Relaxed structures from a DFT study of interstitial O at the coincidence interface of NiAl(110) with two sheets of graphene

They can include metastable forms and reference structures, such as a clean host or a free molecule. Learned potentials proposed many of the starting structures, and made any amorphous part.

A slab (Al54C80Ni54O), relaxed in r2SCAN+rVV10 with the first 58 atoms held:
189
Lattice="8.5725 0 0 0 12.1234 0 0 0 30.2" pbc="T T F"
C 2.044 1.199 9.864
C 3.47 1.199 9.864
C 6.331 1.199 9.865
C 7.757 1.199 9.866
C 1.327 2.412 9.865
C 4.187 2.412 9.863
C 5.614 2.412 9.862
C 8.474 2.412 9.865
C 2.045 3.624 9.863
C 3.47 3.624 9.86
C 6.331 3.624 9.861
C 7.756 3.624 9.864
C 1.327 4.836 9.861
C 4.188 4.836 9.86
C 5.614 4.836 9.861
C 8.475 4.836 9.862
C 2.044 6.049 9.86
C 3.47 6.049 9.861
C 6.331 6.049 9.863
C 7.757 6.049 9.862
C 1.327 7.261 9.861
C 4.188 7.262 9.86
C 5.614 7.262 9.861
C 8.475 7.261 9.862
C 2.045 8.473 9.863
C 3.47 8.473 9.86
C 6.331 8.473 9.861
C 7.756 8.473 9.864
C 1.327 9.686 9.865
C 4.187 9.686 9.863
C 5.614 9.685 9.862
C 8.474 9.686 9.865
C 2.044 10.899 9.864
C 3.47 10.899 9.864
C 6.331 10.898 9.865
C 7.757 10.898 9.866
C 1.327 12.11 9.864
C 4.188 12.11 9.863
C 5.613 12.11 9.865
C 8.475 12.11 9.866
Al 0.838 2.009 13.417
Al 3.696 2.007 13.418
Al 6.553 2.006 13.42
Al 0.839 6.049 13.422
Al 3.695 6.049 13.416
Al 6.554 6.049 13.416
Al 0.838 10.088 13.417
Al 3.696 10.09 13.418
Al 6.553 10.091 13.42
Ni 2.267 4.027 13.597
Ni 5.124 4.03 13.598
Ni 7.98 4.028 13.596
Ni 2.267 8.07 13.597
Ni 5.124 8.068 13.598
Ni 7.98 8.07 13.596
Ni 2.263 12.11 13.598
Ni 5.123 12.11 13.597
Ni 7.985 12.11 13.596
O 4.304 6.037 4.841
C 3.551 6.037 6.084
C 5.054 6.037 6.085
C 5.761 4.796 6.35
C 2.844 7.278 6.349
C 5.761 7.278 6.349
C 3.58 3.614 6.415
C 5.025 3.614 6.415
C 1.443 4.813 6.434
C 2.844 4.797 6.35
C 7.162 4.813 6.435
C 0.716 6.037 6.416
C 7.889 6.037 6.416
C 1.444 7.261 6.434
C 7.163 7.261 6.434
C 3.58 8.46 6.414
C 5.025 8.46 6.414
C 3.591 1.186 6.543
C 5.014 1.186 6.543
C 1.448 2.397 6.53
C 2.871 2.399 6.509
C 5.735 2.4 6.509
C 7.156 2.397 6.53
C 0.728 3.603 6.506
C 7.877 3.603 6.507
C 0.728 8.471 6.506
C 7.878 8.472 6.505
C 1.449 9.677 6.529
C 2.871 9.675 6.508
C 5.735 9.675 6.508
C 7.157 9.677 6.529
C 3.591 10.889 6.542
C 5.014 10.888 6.542
C 0.727 1.184 6.557
C 7.878 1.184 6.557
C 0.727 10.891 6.556
C 7.878 10.891 6.556
C 1.446 12.099 6.561
C 2.874 12.099 6.558
C 5.731 12.099 6.558
C 7.159 12.099 6.561
Ni 2.266 2.007 15.533
Ni 5.124 2.007 15.534
Ni 7.982 2.007 15.534
Al 0.837 4.028 15.511
Al 3.695 4.028 15.511
Al 6.553 4.028 15.511
Ni 2.267 6.048 15.534
Ni 5.124 6.049 15.533
Ni 7.981 6.049 15.534
Al 0.837 8.069 15.511
Al 3.695 8.069 15.512
Al 6.553 8.069 15.511
Ni 2.266 10.089 15.534
Ni 5.124 10.09 15.534
Ni 7.982 10.089 15.534
Al 0.837 12.11 15.512
Al 3.695 12.11 15.511
Al 6.553 12.11 15.51
Al 0.837 2.007 17.545
Al 3.695 2.007 17.544
Al 6.553 2.007 17.544
Ni 2.266 4.028 17.525
Ni 5.124 4.028 17.525
Ni 7.981 4.028 17.525
Al 0.837 6.048 17.544
Al 3.695 6.048 17.545
Al 6.552 6.048 17.545
Ni 2.266 8.069 17.525
Ni 5.124 8.069 17.525
Ni 7.981 8.069 17.525
Al 0.837 10.089 17.545
Al 3.695 10.089 17.544
Al 6.553 10.089 17.544
Ni 2.266 12.11 17.526
Ni 5.124 12.11 17.525
Ni 7.981 12.11 17.526
Ni 2.266 2.007 19.573
Ni 5.124 2.007 19.573
Ni 7.981 2.007 19.573
Al 0.837 4.027 19.555
Al 3.695 4.027 19.555
Al 6.553 4.027 19.555
Ni 2.266 6.048 19.573
Ni 5.124 6.048 19.573
Ni 7.981 6.048 19.573
Al 0.837 8.069 19.555
Al 3.695 8.069 19.555
Al 6.553 8.069 19.555
Ni 2.266 10.089 19.573
Ni 5.124 10.089 19.573
Ni 7.981 10.089 19.573
Al 0.837 12.11 19.555
Al 3.695 12.11 19.555
Al 6.552 12.11 19.555
Al 0.837 2.007 21.585
Al 3.695 2.007 21.585
Al 6.553 2.007 21.585
Ni 2.266 4.027 21.568
Ni 5.124 4.027 21.568
Ni 7.981 4.027 21.568
Al 0.837 6.048 21.585
Al 3.695 6.048 21.585
Al 6.553 6.048 21.585
Ni 2.266 8.069 21.568
Ni 5.124 8.068 21.568
Ni 7.981 8.069 21.568
Al 0.837 10.089 21.585
Al 3.695 10.089 21.585
Al 6.553 10.089 21.585
Ni 2.266 12.11 21.568
Ni 5.124 12.11 21.568
Ni 7.981 12.11 21.568
Ni 2.266 2.007 23.496
Ni 5.124 2.007 23.496
Ni 7.981 2.007 23.496
Ni 2.266 6.048 23.496
Ni 5.124 6.048 23.496
Ni 7.981 6.048 23.496
Ni 2.266 10.089 23.496
Ni 5.124 10.089 23.496
Ni 7.981 10.089 23.496
Al 0.837 4.027 23.689
Al 3.695 4.027 23.689
Al 6.553 4.027 23.689
Al 0.837 8.068 23.689
Al 3.695 8.068 23.689
Al 6.553 8.068 23.689
Al 0.837 12.11 23.689
Al 3.695 12.11 23.689
Al 6.552 12.11 23.689

A slab (Al54C80Ni54), relaxed in r2SCAN+rVV10 with the first 58 atoms held:
188
Lattice="8.5725 0 0 0 12.1234 0 0 0 30.2" pbc="T T F"
C 2.044 1.199 9.864
C 3.47 1.199 9.864
C 6.331 1.199 9.865
C 7.757 1.199 9.866
C 1.327 2.412 9.865
C 4.187 2.412 9.863
C 5.614 2.412 9.862
C 8.474 2.412 9.865
C 2.045 3.624 9.863
C 3.47 3.624 9.86
C 6.331 3.624 9.861
C 7.756 3.624 9.864
C 1.327 4.836 9.861
C 4.188 4.836 9.86
C 5.614 4.836 9.861
C 8.475 4.836 9.862
C 2.044 6.049 9.86
C 3.47 6.049 9.861
C 6.331 6.049 9.863
C 7.757 6.049 9.862
C 1.327 7.261 9.861
C 4.188 7.262 9.86
C 5.614 7.262 9.861
C 8.475 7.261 9.862
C 2.045 8.473 9.863
C 3.47 8.473 9.86
C 6.331 8.473 9.861
C 7.756 8.473 9.864
C 1.327 9.686 9.865
C 4.187 9.686 9.863
C 5.614 9.685 9.862
C 8.474 9.686 9.865
C 2.044 10.899 9.864
C 3.47 10.899 9.864
C 6.331 10.898 9.865
C 7.757 10.898 9.866
C 1.327 12.11 9.864
C 4.188 12.11 9.863
C 5.613 12.11 9.865
C 8.475 12.11 9.866
Al 0.838 2.009 13.417
Al 3.696 2.007 13.418
Al 6.553 2.006 13.42
Al 0.839 6.049 13.422
Al 3.695 6.049 13.416
Al 6.554 6.049 13.416
Al 0.838 10.088 13.417
Al 3.696 10.09 13.418
Al 6.553 10.091 13.42
Ni 2.267 4.027 13.597
Ni 5.124 4.03 13.598
Ni 7.98 4.028 13.596
Ni 2.267 8.07 13.597
Ni 5.124 8.068 13.598
Ni 7.98 8.07 13.596
Ni 2.263 12.11 13.598
Ni 5.123 12.11 13.597
Ni 7.985 12.11 13.596
C 0.585 1.138 6.503
C 3.446 1.138 6.502
C 4.871 1.138 6.502
C 7.733 1.138 6.503
C 1.303 2.35 6.502
C 2.728 2.35 6.502
C 5.59 2.35 6.502
C 7.014 2.35 6.502
C 0.585 3.562 6.501
C 3.446 3.563 6.501
C 4.871 3.562 6.501
C 7.733 3.563 6.501
C 1.303 4.775 6.5
C 2.728 4.775 6.5
C 5.59 4.775 6.5
C 7.014 4.775 6.5
C 0.585 5.987 6.5
C 3.446 5.987 6.5
C 4.871 5.987 6.5
C 7.733 5.987 6.5
C 1.303 7.2 6.5
C 2.728 7.199 6.5
C 5.59 7.2 6.5
C 7.014 7.199 6.5
C 0.585 8.412 6.501
C 3.446 8.412 6.501
C 4.871 8.412 6.501
C 7.733 8.412 6.501
C 1.303 9.624 6.502
C 2.728 9.624 6.502
C 5.59 9.624 6.502
C 7.014 9.624 6.502
C 0.585 10.836 6.503
C 3.446 10.837 6.502
C 4.871 10.836 6.502
C 7.733 10.837 6.503
C 1.303 12.049 6.503
C 2.728 12.049 6.503
C 5.59 12.049 6.503
C 7.014 12.049 6.503
Ni 2.266 2.008 15.534
Ni 5.124 2.008 15.534
Ni 7.982 2.008 15.534
Al 0.837 4.029 15.511
Al 3.695 4.029 15.512
Al 6.553 4.029 15.512
Ni 2.267 6.05 15.534
Ni 5.124 6.05 15.533
Ni 7.981 6.05 15.534
Al 0.837 8.07 15.511
Al 3.695 8.07 15.512
Al 6.553 8.07 15.512
Ni 2.266 10.09 15.534
Ni 5.124 10.091 15.534
Ni 7.982 10.09 15.534
Al 0.837 12.111 15.512
Al 3.695 12.111 15.511
Al 6.553 12.111 15.511
Al 0.837 2.009 17.545
Al 3.695 2.009 17.545
Al 6.553 2.009 17.545
Ni 2.266 4.03 17.526
Ni 5.124 4.029 17.526
Ni 7.981 4.03 17.526
Al 0.837 6.05 17.544
Al 3.695 6.05 17.545
Al 6.552 6.05 17.545
Ni 2.266 8.071 17.525
Ni 5.124 8.071 17.526
Ni 7.981 8.071 17.526
Al 0.837 10.091 17.545
Al 3.695 10.091 17.545
Al 6.553 10.091 17.545
Ni 2.266 12.112 17.526
Ni 5.124 12.112 17.525
Ni 7.981 12.112 17.526
Ni 2.266 2.009 19.573
Ni 5.124 2.009 19.573
Ni 7.981 2.009 19.573
Al 0.837 4.03 19.555
Al 3.695 4.03 19.555
Al 6.553 4.03 19.555
Ni 2.266 6.05 19.573
Ni 5.124 6.05 19.573
Ni 7.981 6.05 19.573
Al 0.837 8.071 19.555
Al 3.695 8.071 19.555
Al 6.553 8.071 19.555
Ni 2.266 10.091 19.573
Ni 5.124 10.091 19.573
Ni 7.981 10.091 19.573
Al 0.837 12.112 19.555
Al 3.695 12.112 19.555
Al 6.552 12.112 19.555
Al 0.838 2.01 21.586
Al 3.695 2.01 21.586
Al 6.552 2.01 21.587
Ni 2.266 4.03 21.569
Ni 5.124 4.031 21.568
Ni 7.981 4.03 21.568
Al 0.837 6.051 21.586
Al 3.695 6.051 21.586
Al 6.553 6.051 21.586
Ni 2.266 8.071 21.568
Ni 5.124 8.072 21.568
Ni 7.981 8.072 21.568
Al 0.837 10.092 21.586
Al 3.695 10.092 21.586
Al 6.552 10.092 21.586
Ni 2.266 12.112 21.568
Ni 5.124 12.113 21.569
Ni 7.981 12.113 21.569
Ni 2.266 2.013 23.497
Ni 5.123 2.01 23.497
Ni 7.982 2.01 23.497
Ni 2.266 6.051 23.497
Ni 5.124 6.052 23.496
Ni 7.981 6.052 23.496
Ni 2.266 10.092 23.496
Ni 5.123 10.093 23.496
Ni 7.982 10.093 23.496
Al 0.837 4.032 23.69
Al 3.696 4.032 23.69
Al 6.552 4.031 23.69
Al 0.837 8.072 23.69
Al 3.695 8.072 23.69
Al 6.553 8.072 23.69
Al 0.838 12.113 23.69
Al 3.694 12.113 23.69
Al 6.552 12.113 23.69
